Relaxed structures from a DFT study of the Si adatom on Rh/Si-terminated B20 RhSi(100)

They can include metastable forms and reference structures, such as a clean host or a free molecule. Learned potentials proposed many of the starting structures, and made any amorphous part.

A slab (Rh40Si41), relaxed in r2SCAN with the first 30 atoms held:
81
Lattice="4.6829 -9.3657 0 9.3657 4.6829 0 0 0 23" pbc="T T F"
Rh 5.397 -8.651 6.5
Si 6.285 -6.284 6.525
Rh 5.397 -3.968 6.5
Rh 10.08 -3.968 6.5
Si 1.602 -1.602 6.525
Si 6.285 -1.602 6.525
Si 10.967 -1.602 6.525
Rh 5.397 0.715 6.5
Rh 10.08 0.715 6.5
Si 6.285 3.081 6.525
Rh 3.968 -6.31 7.412
Rh 8.651 -6.31 7.412
Si 3.081 -3.943 7.387
Si 7.764 -3.943 7.387
Si 12.447 -3.943 7.387
Rh 3.968 -1.627 7.412
Rh 8.651 -1.627 7.412
Si 3.081 0.74 7.387
Si 7.764 0.74 7.387
Rh 8.651 3.056 7.412
Rh 6.31 -5.397 8.841
Rh 10.992 -5.397 8.841
Rh 1.627 -0.715 8.841
Rh 6.31 -0.715 8.841
Rh 10.992 -0.715 8.841
Si 5.423 -7.764 8.867
Si 5.423 -3.081 8.867
Si 10.105 -3.081 8.867
Si 5.423 1.602 8.867
Si 10.105 1.602 8.867
Rh 7.728 -7.743 9.73
Si 3.953 -5.411 9.677
Si 8.631 -5.418 9.69
Rh 3.048 -3.07 9.716
Rh 7.729 -3.067 9.728
Rh 12.42 -3.065 9.726
Si 3.941 -0.739 9.676
Si 8.633 -0.731 9.679
Rh 7.731 1.616 9.728
Si 8.637 3.951 9.682
Rh 5.4 -8.604 11.187
Si 6.294 -6.257 11.224
Rh 5.402 -3.937 11.184
Rh 10.077 -3.912 11.175
Si 1.597 -1.577 11.205
Si 6.282 -1.604 11.191
Si 10.972 -1.57 11.207
Rh 5.388 0.73 11.158
Rh 10.088 0.752 11.18
Si 6.278 3.114 11.196
Rh 3.965 -6.25 12.014
Rh 8.644 -6.269 12.039
Rh 3.946 -1.602 12.003
Rh 8.653 -1.573 12.017
Rh 8.644 3.086 12.015
Si 3.072 -3.926 12.061
Si 7.778 -3.924 12.077
Si 12.465 -3.898 12.064
Si 3.061 0.754 12.072
Si 7.771 0.769 12.066
Rh 6.276 -0.746 13.443
Rh 6.291 -5.387 13.504
Rh 10.98 -5.338 13.454
Rh 1.593 -0.716 13.488
Rh 10.934 -0.694 13.498
Si 5.422 1.503 13.458
Si 5.512 -7.756 13.643
Si 5.452 -3.089 13.643
Si 10.155 -3.067 13.636
Si 10.084 1.618 13.658
Si 3.92 -5.31 14.254
Rh 3.115 -3.054 14.293
Rh 7.824 -3.012 14.284
Rh 12.539 -3.016 14.292
Si 3.927 -0.699 14.273
Si 8.578 -0.596 14.265
Rh 7.714 1.687 14.327
Si 8.623 4.055 14.26
Si 8.614 -5.292 14.37
Rh 3.2 1.586 14.351
Si 5.485 2.617 15.562

A slab (Rh40Si41), relaxed in r2SCAN with the first 30 atoms held:
81
Lattice="4.6829 -9.3657 0 9.3657 4.6829 0 0 0 23" pbc="T T F"
Rh 5.397 -8.651 6.5
Si 6.285 -6.284 6.525
Rh 5.397 -3.968 6.5
Rh 10.08 -3.968 6.5
Si 1.602 -1.602 6.525
Si 6.285 -1.602 6.525
Si 10.967 -1.602 6.525
Rh 5.397 0.715 6.5
Rh 10.08 0.715 6.5
Si 6.285 3.081 6.525
Rh 3.968 -6.31 7.412
Rh 8.651 -6.31 7.412
Si 3.081 -3.943 7.387
Si 7.764 -3.943 7.387
Si 12.447 -3.943 7.387
Rh 3.968 -1.627 7.412
Rh 8.651 -1.627 7.412
Si 3.081 0.74 7.387
Si 7.764 0.74 7.387
Rh 8.651 3.056 7.412
Rh 6.31 -5.397 8.841
Rh 10.992 -5.397 8.841
Rh 1.627 -0.715 8.841
Rh 6.31 -0.715 8.841
Rh 10.992 -0.715 8.841
Si 5.423 -7.764 8.867
Si 5.423 -3.081 8.867
Si 10.105 -3.081 8.867
Si 5.423 1.602 8.867
Si 10.105 1.602 8.867
Rh 7.733 -7.753 9.732
Si 3.947 -5.407 9.668
Si 8.64 -5.417 9.683
Rh 3.043 -3.063 9.72
Rh 7.738 -3.068 9.72
Rh 12.413 -3.068 9.729
Si 3.95 -0.733 9.681
Si 8.633 -0.729 9.678
Rh 7.73 1.622 9.729
Si 8.629 3.946 9.689
Rh 5.382 -8.613 11.181
Si 6.291 -6.243 11.181
Rh 5.398 -3.916 11.163
Rh 10.092 -3.938 11.188
Si 1.585 -1.593 11.199
Si 6.285 -1.577 11.204
Si 10.963 -1.584 11.205
Rh 5.404 0.749 11.181
Rh 10.076 0.751 11.183
Si 6.29 3.104 11.216
Rh 8.649 -6.294 12.021
Rh 3.949 -6.243 11.992
Rh 3.958 -1.59 12.009
Rh 8.649 -1.593 12.004
Rh 8.641 3.079 12.042
Si 3.081 -3.913 12.062
Si 7.789 -3.917 12.057
Si 12.458 -3.932 12.106
Si 7.757 0.741 12.06
Si 3.09 0.76 12.067
Rh 6.305 -5.339 13.444
Si 5.468 -7.628 13.453
Rh 10.961 -5.397 13.495
Rh 1.635 -0.68 13.464
Rh 6.254 -0.716 13.486
Rh 10.966 -0.707 13.477
Si 5.469 -3.07 13.635
Si 10.186 -3.071 13.636
Si 10.14 1.61 13.645
Si 5.408 1.605 13.676
Rh 7.744 -7.74 14.338
Si 8.614 -5.357 14.284
Si 3.94 -5.317 14.279
Rh 7.852 -3.052 14.292
Rh 3.142 -3.045 14.293
Rh 12.553 -3.011 14.334
Si 3.927 -0.656 14.268
Si 8.604 -0.672 14.251
Rh 7.782 1.575 14.294
Si 8.565 3.898 14.375
Si 5.352 -8.699 15.579

A slab (Rh40Si41), relaxed in r2SCAN with the first 30 atoms held:
81
Lattice="4.6829 -9.3657 0 9.3657 4.6829 0 0 0 23" pbc="T T F"
Rh 5.397 -8.651 6.5
Si 6.285 -6.284 6.525
Rh 5.397 -3.968 6.5
Rh 10.08 -3.968 6.5
Si 1.602 -1.602 6.525
Si 6.285 -1.602 6.525
Si 10.967 -1.602 6.525
Rh 5.397 0.715 6.5
Rh 10.08 0.715 6.5
Si 6.285 3.081 6.525
Rh 3.968 -6.31 7.412
Rh 8.651 -6.31 7.412
Si 3.081 -3.943 7.387
Si 7.764 -3.943 7.387
Si 12.447 -3.943 7.387
Rh 3.968 -1.627 7.412
Rh 8.651 -1.627 7.412
Si 3.081 0.74 7.387
Si 7.764 0.74 7.387
Rh 8.651 3.056 7.412
Rh 6.31 -5.397 8.841
Rh 10.992 -5.397 8.841
Rh 1.627 -0.715 8.841
Rh 6.31 -0.715 8.841
Rh 10.992 -0.715 8.841
Si 5.423 -7.764 8.867
Si 5.423 -3.081 8.867
Si 10.105 -3.081 8.867
Si 5.423 1.602 8.867
Si 10.105 1.602 8.867
Rh 7.74 -7.745 9.724
Si 3.946 -5.409 9.673
Si 8.631 -5.414 9.684
Rh 3.048 -3.062 9.726
Rh 7.727 -3.064 9.73
Rh 12.412 -3.067 9.725
Si 3.952 -0.725 9.678
Si 8.632 -0.74 9.678
Rh 7.734 1.607 9.721
Si 8.633 3.95 9.677
Rh 5.407 -8.604 11.176
Si 6.286 -6.257 11.19
Rh 5.397 -3.93 11.185
Rh 10.061 -3.94 11.172
Si 1.606 -1.577 11.2
Si 6.286 -1.584 11.214
Si 10.953 -1.588 11.206
Rh 5.402 0.749 11.192
Rh 10.073 0.733 11.179
Si 6.287 3.085 11.19
Rh 3.955 -6.26 11.998
Rh 8.637 -6.265 12.04
Si 12.466 -3.911 12.042
Rh 3.959 -1.568 12.014
Rh 8.634 -1.619 12.035
Rh 8.663 3.084 11.999
Si 3.071 -3.922 12.058
Si 7.752 -3.939 12.092
Si 7.771 0.741 12.068
Si 3.077 0.781 12.076
Rh 11.039 -5.372 13.427
Rh 6.215 -5.378 13.527
Rh 1.601 -0.69 13.482
Rh 6.273 -0.719 13.5
Rh 10.929 -0.707 13.486
Si 5.443 -7.766 13.604
Si 5.427 -3.049 13.6
Si 5.458 1.598 13.644
Si 10.135 1.619 13.615
Si 10.127 -3.062 13.663
Rh 7.788 -7.66 14.336
Si 8.846 -5.364 14.295
Si 3.879 -5.308 14.252
Rh 3.114 -3.022 14.274
Rh 12.508 -3.029 14.272
Si 8.587 -0.691 14.298
Si 3.912 -0.592 14.267
Rh 7.822 1.617 14.28
Si 8.631 4.036 14.251
Rh 7.768 -3.117 14.365
Si 7.099 -5.128 15.783
